Relaxed structures: P63/mmc K3Bi(0001) on Fd-3m Si(111)

3 cells of K3Bi(0001) on 7 of Si(111), with [1-100] along [2-31]; the film is strained by −4.3% and −4.3% in the plane and +1.5% along its normal. The learned potential PET-MAD placed the film on the substrate, for up to three pairs of terminations. DFT then relaxed up to 6 Å on each side of the interface, with the rest of the substrate held and the rest of the film rigid, and the same atoms of each slab alone.

The interface (15 Bi, 7 H, 45 K and 112 Si atoms), relaxed in r2SCAN+rVV10:
179
Lattice="-1.9202 9.9774 0 -7.6806 -6.6516 0 0 0 67.2" pbc="T T F"
H -5.749 -3.32 7.134
H -7.669 0.006 7.134
H -3.829 0.006 7.134
H -9.589 3.332 7.134
H -5.749 3.332 7.134
H -1.909 3.332 7.134
H -3.829 6.657 7.134
Si -5.752 -3.322 8.628
Si -7.672 0.004 8.628
Si -3.832 0.004 8.628
Si -9.592 3.33 8.628
Si -5.752 3.33 8.628
Si -1.911 3.33 8.628
Si -3.832 6.655 8.628
Si -7.673 -2.215 9.384
Si -3.833 -2.215 9.384
Si -5.753 1.111 9.384
Si -1.913 1.111 9.384
Si -7.673 4.437 9.384
Si -3.833 4.437 9.384
Si -1.912 7.763 9.384
Si -7.671 -2.214 11.733
Si -3.831 -2.214 11.733
Si -5.751 1.112 11.733
Si -1.911 1.112 11.733
Si -7.671 4.438 11.733
Si -3.831 4.438 11.733
Si -1.911 7.764 11.733
Si -7.671 -4.431 12.512
Si -5.751 -1.106 12.512
Si -1.911 -1.106 12.512
Si -7.671 2.22 12.512
Si -3.831 2.22 12.512
Si -5.751 5.546 12.512
Si -1.91 5.546 12.512
Si -7.681 -4.434 14.859
Si -5.76 -1.109 14.859
Si -1.92 -1.109 14.859
Si -7.681 2.217 14.859
Si -3.84 2.217 14.859
Si -5.76 5.543 14.859
Si -1.92 5.543 14.859
Si -5.76 -3.326 15.643
Si -7.681 0 15.643
Si -3.84 0 15.643
Si 0 0 15.643
Si -5.76 3.326 15.643
Si -1.92 3.326 15.643
Si -3.84 6.652 15.643
Si -5.76 -3.326 17.995
Si -7.681 0 17.995
Si -3.84 0 17.995
Si 0 0 17.995
Si -5.76 3.326 17.995
Si -1.92 3.326 17.995
Si -3.84 6.652 17.995
Si -7.681 -2.217 18.779
Si -3.84 -2.217 18.779
Si -5.76 1.109 18.779
Si -1.92 1.109 18.779
Si -7.681 4.434 18.779
Si -3.84 4.434 18.779
Si -1.92 7.76 18.779
Si -7.681 -2.217 21.131
Si -3.84 -2.217 21.131
Si -5.76 1.109 21.131
Si -1.92 1.109 21.131
Si -7.681 4.434 21.131
Si -3.84 4.434 21.131
Si -1.92 7.76 21.131
Si -7.681 -4.434 21.914
Si -5.76 -1.109 21.914
Si -1.92 -1.109 21.914
Si -7.681 2.217 21.914
Si -3.84 2.217 21.914
Si -5.76 5.543 21.914
Si -1.92 5.543 21.914
Si -7.681 -4.434 24.266
Si -5.76 -1.109 24.266
Si -1.92 -1.109 24.266
Si -7.681 2.217 24.266
Si -3.84 2.217 24.266
Si -5.76 5.543 24.266
Si -1.92 5.543 24.266
Si -5.76 -3.326 25.05
Si -7.681 0 25.05
Si -3.84 0 25.05
Si 0 0 25.05
Si -5.76 3.326 25.05
Si -1.92 3.326 25.05
Si -3.84 6.652 25.05
Si -5.77 -3.332 27.405
Si -7.682 -0.016 27.417
Si -3.834 0.007 27.416
Si -0.003 0.007 27.404
Si -5.775 3.33 27.416
Si -1.914 3.32 27.406
Si -3.843 6.65 27.406
Si -7.682 -2.231 28.21
Si -3.847 -2.22 28.16
Si -5.764 1.107 28.172
Si -1.915 1.111 28.205
Si -7.692 4.436 28.206
Si -3.839 4.43 28.16
Si -1.921 7.763 28.156
Si -3.822 -2.226 30.531
Si -5.758 1.101 30.544
Si -3.842 4.448 30.531
Si -1.927 7.735 30.525
Si -7.67 -2.25 30.578
Si -1.898 1.123 30.574
Si -7.705 4.434 30.575
Si -7.697 2.183 31.246
Si -3.848 2.239 31.244
Si -5.729 -1.121 31.258
Si -1.906 -1.122 31.257
Si -5.758 5.545 31.269
Si -1.924 5.53 31.279
Si -7.678 -4.441 31.502
K -7.619 -0.734 33.831
K -3.266 0.384 33.81
K -6.421 3.621 33.824
K -4.603 -2.681 34.107
K -3.091 3.996 34.108
K -1.944 8.606 34.097
Bi -7.696 -4.454 34.212
Bi -5.762 1.107 36.15
Bi -3.857 6.637 36.197
K -8.375 -0.866 37.595
K -2.756 -0.165 37.588
K -6.183 4.34 37.596
K -7.691 -4.441 39.646
K -5.771 1.102 39.646
K -3.851 6.645 39.646
K -5.131 -2.224 41.485
Bi -8.332 -1.115 41.486
Bi -2.571 -0.007 41.486
K -8.972 2.21 41.485
K -3.211 3.319 41.485
Bi -6.412 4.428 41.486
K -7.691 -4.441 43.325
K -5.771 1.101 43.325
K -3.851 6.644 43.325
K -8.331 -1.115 45.155
K -2.571 -0.007 45.155
K -6.411 4.428 45.155
Bi -7.69 -4.441 46.995
K -5.13 -2.224 46.995
Bi -5.77 1.102 46.995
K -8.971 2.21 46.995
K -3.21 3.319 46.995
Bi -3.849 6.645 46.995
K -8.331 -1.115 48.835
K -2.57 -0.007 48.835
K -6.411 4.428 48.835
K -7.691 -4.441 50.664
K -5.771 1.102 50.664
K -3.851 6.645 50.664
K -5.131 -2.224 52.503
Bi -8.332 -1.115 52.504
Bi -2.571 -0.007 52.504
K -8.972 2.21 52.503
K -3.211 3.319 52.503
Bi -6.412 4.428 52.504
K -7.691 -4.441 54.343
K -5.771 1.101 54.343
K -3.851 6.644 54.343
K -8.333 -1.115 56.207
K -2.572 -0.007 56.207
K -6.412 4.428 56.207
K -5.137 -2.229 58.016
K -8.978 2.205 58.016
K -3.217 3.314 58.016
Bi -7.691 -4.441 58.076
Bi -5.771 1.102 58.076
Bi -3.85 6.645 58.076
K -8.336 -1.117 59.938
K -2.576 -0.008 59.938
K -6.416 4.426 59.938

The strained slab of P63/mmc K3Bi(0001) alone (15 Bi and 45 K atoms), relaxed in r2SCAN+rVV10:
60
Lattice="-1.9202 9.9774 0 -7.6806 -6.6516 0 0 0 40.32" pbc="T T F"
K -8.328 -1.07 7.232
K -2.594 -0.019 7.218
K -6.46 4.462 7.223
Bi -7.704 -4.434 9.084
Bi -5.784 1.105 9.089
K -3.223 3.326 9.131
Bi -3.858 6.654 9.09
K -5.136 -2.222 9.226
K -8.982 2.219 9.24
K -8.355 -1.13 10.948
K -2.586 0.015 10.945
K -6.392 4.421 10.948
K -7.701 -4.44 12.81
K -5.781 1.103 12.81
K -3.86 6.646 12.81
K -5.141 -2.223 14.649
K -8.981 2.212 14.649
K -3.221 3.32 14.649
Bi -8.341 -1.114 14.65
Bi -2.581 -0.006 14.65
Bi -6.421 4.429 14.65
K -7.701 -4.44 16.489
K -5.781 1.103 16.489
K -3.861 6.646 16.489
K -8.341 -1.114 18.319
K -2.58 -0.005 18.319
K -6.421 4.429 18.319
Bi -7.7 -4.44 20.159
K -5.14 -2.223 20.159
Bi -5.779 1.103 20.159
K -8.981 2.212 20.159
K -3.22 3.32 20.159
Bi -3.859 6.646 20.159
K -8.341 -1.114 21.999
K -2.58 -0.005 21.999
K -6.42 4.429 21.999
K -7.701 -4.44 23.828
K -5.781 1.103 23.828
K -3.86 6.646 23.828
K -5.141 -2.223 25.667
Bi -8.341 -1.114 25.668
Bi -2.581 -0.006 25.668
K -8.981 2.212 25.667
K -3.221 3.32 25.667
Bi -6.421 4.429 25.668
K -7.701 -4.44 27.508
K -5.781 1.103 27.508
K -3.861 6.646 27.508
K -8.342 -1.114 29.372
K -2.582 -0.005 29.372
K -6.422 4.429 29.372
Bi -7.7 -4.439 31.24
K -5.147 -2.228 31.18
Bi -5.78 1.104 31.24
K -8.987 2.206 31.18
K -3.227 3.315 31.18
Bi -3.86 6.647 31.24
K -8.346 -1.116 33.102
K -2.585 -0.007 33.102
K -6.426 4.427 33.102
